Relaxed structures from a DFT study of SiH4 adsorbed on Ni/Si-terminated NiSi(111) precovered with 1.3 (Cp) per nm²

They can include metastable forms and reference structures, such as a clean host or a free molecule. Learned potentials proposed many of the starting structures, and made any amorphous part.

A slab (C10H14Ni56Si65), relaxed in rev-vdW-DF2 with the first 68 atoms held:
145
Lattice="12.7812 0 0 -2.3901 12.0786 0 0 0 27.5" pbc="T T F"
Si 12.391 1.375 6
Si 5.402 4.395 6
Si 11.195 7.415 6
Si 4.207 10.434 6
Ni 7.761 0.351 6.214
Ni 0.773 3.371 6.214
Ni 6.566 6.391 6.214
Ni -0.422 9.41 6.214
Si 2.795 2.331 6.349
Si 8.588 5.351 6.349
Si 1.6 8.37 6.349
Si 7.393 11.39 6.349
Si 8.068 2.721 6.425
Si 1.08 5.741 6.425
Si 6.873 8.76 6.425
Si -0.115 11.78 6.425
Ni 10.09 1.681 6.56
Ni 3.102 4.701 6.56
Ni 8.895 7.721 6.56
Ni 1.907 10.74 6.56
Si 5.46 0.657 6.774
Si 11.253 3.677 6.774
Si 4.265 6.697 6.774
Si 10.058 9.716 6.774
Ni 4.741 2.824 7.511
Ni 10.534 5.844 7.511
Ni 3.546 8.863 7.511
Ni 9.339 11.883 7.511
Ni 1.213 1.257 7.78
Ni 7.007 4.277 7.78
Ni 0.018 7.296 7.78
Ni 5.811 10.316 7.78
Si 7.483 0.404 8.517
Si 0.494 3.424 8.517
Si 6.288 6.443 8.517
Si -0.701 9.463 8.517
Ni 8.646 2.4 8.731
Ni 1.658 5.42 8.731
Ni 7.451 8.439 8.731
Ni 0.463 11.459 8.731
Si 10.668 1.36 8.866
Si 3.16 1.75 8.942
Si 3.68 4.379 8.866
Si 8.953 4.77 8.942
Si 9.473 7.399 8.866
Si 1.965 7.789 8.942
Si 2.485 10.419 8.866
Si 7.758 10.809 8.942
Ni 5.182 0.71 9.077
Ni 10.975 3.73 9.077
Ni 3.987 6.749 9.077
Ni 9.78 9.769 9.077
Si 6.345 2.706 9.291
Si -0.643 5.725 9.291
Si 5.15 8.745 9.291
Si -1.838 11.765 9.291
Ni -0.167 1.853 10.028
Ni 5.627 4.873 10.028
Ni -1.362 7.892 10.028
Ni 4.432 10.912 10.028
Ni 9.087 0.286 10.296
Ni 2.099 3.305 10.296
Ni 7.892 6.325 10.296
Ni 0.903 9.345 10.296
Si 8.368 2.453 11.033
Si 1.38 5.472 11.033
Si 7.173 8.492 11.033
Si 0.185 11.512 11.033
Ni 3.725 1.45 11.247
Ni 9.532 4.449 11.222
Ni 2.529 7.489 11.247
Ni 8.337 10.488 11.222
Si 5.771 0.402 11.395
Si 11.041 0.74 11.447
Si 11.523 3.381 11.391
Si 4.576 6.441 11.395
Si 9.846 6.779 11.445
Si 10.329 9.421 11.39
Si 4.039 3.823 11.464
Si 2.845 9.863 11.463
Ni 6.058 2.762 11.584
Ni -0.907 5.73 11.56
Ni 4.862 8.801 11.584
Ni -2.102 11.77 11.559
Si 1.446 1.719 11.815
Si 7.251 4.745 11.794
Si 0.25 7.761 11.818
Si 6.055 10.784 11.793
Ni 7.704 0.886 12.552
Ni 0.644 3.911 12.612
Ni 6.509 6.925 12.552
Ni -0.552 9.953 12.616
Ni 9.93 2.244 12.818
Ni 2.97 5.447 12.801
Ni 8.734 8.282 12.816
Ni 1.776 11.487 12.8
Si 3.423 1.46 13.631
Si 9.235 4.308 13.625
Si 2.227 7.5 13.63
Si 8.039 10.346 13.625
Ni 11.615 0.338 13.659
Ni 4.531 3.533 13.695
Ni 10.42 6.378 13.656
Ni 3.335 9.572 13.694
Si 6.464 2.37 13.948
Si 11.814 2.709 13.932
Si 5.268 8.409 13.947
Si 10.617 8.751 13.931
Ni 6.863 4.638 13.982
Si 4.93 5.887 14.015
Ni 5.668 10.677 13.981
Si 3.735 11.927 14.014
Ni 1.113 1.718 14.052
Si -0.218 5.519 14.052
Ni -0.084 7.761 14.058
Si -1.417 11.554 14.064
Si 9.381 0.455 14.219
Si 2.337 3.778 14.196
Si 8.185 6.494 14.221
Si 1.142 9.821 14.198
C 11.994 3.352 15.748
C 10.801 9.38 15.75
C 0.133 4.605 15.76
C -1.063 10.635 15.772
C 1.585 4.057 15.931
C 0.391 10.089 15.936
C 0.092 2.221 16.21
C -1.095 8.242 16.188
C 1.403 2.606 16.301
H 11.041 3.469 16.285
C 0.216 8.632 16.285
H 9.853 9.486 16.297
H 12.478 1.247 16.5
H 11.293 7.266 16.474
H 2.211 4.64 16.623
H -0.117 5.278 16.597
H 1.017 10.664 16.633
H -1.315 11.302 16.614
H 2.215 1.983 16.68
H 1.029 8.009 16.662
H 10.062 5.478 17.848
H -0.638 5.632 19.092
Si 10.678 5.378 19.205
H 10.454 4.011 19.752
H 10.068 6.393 20.107
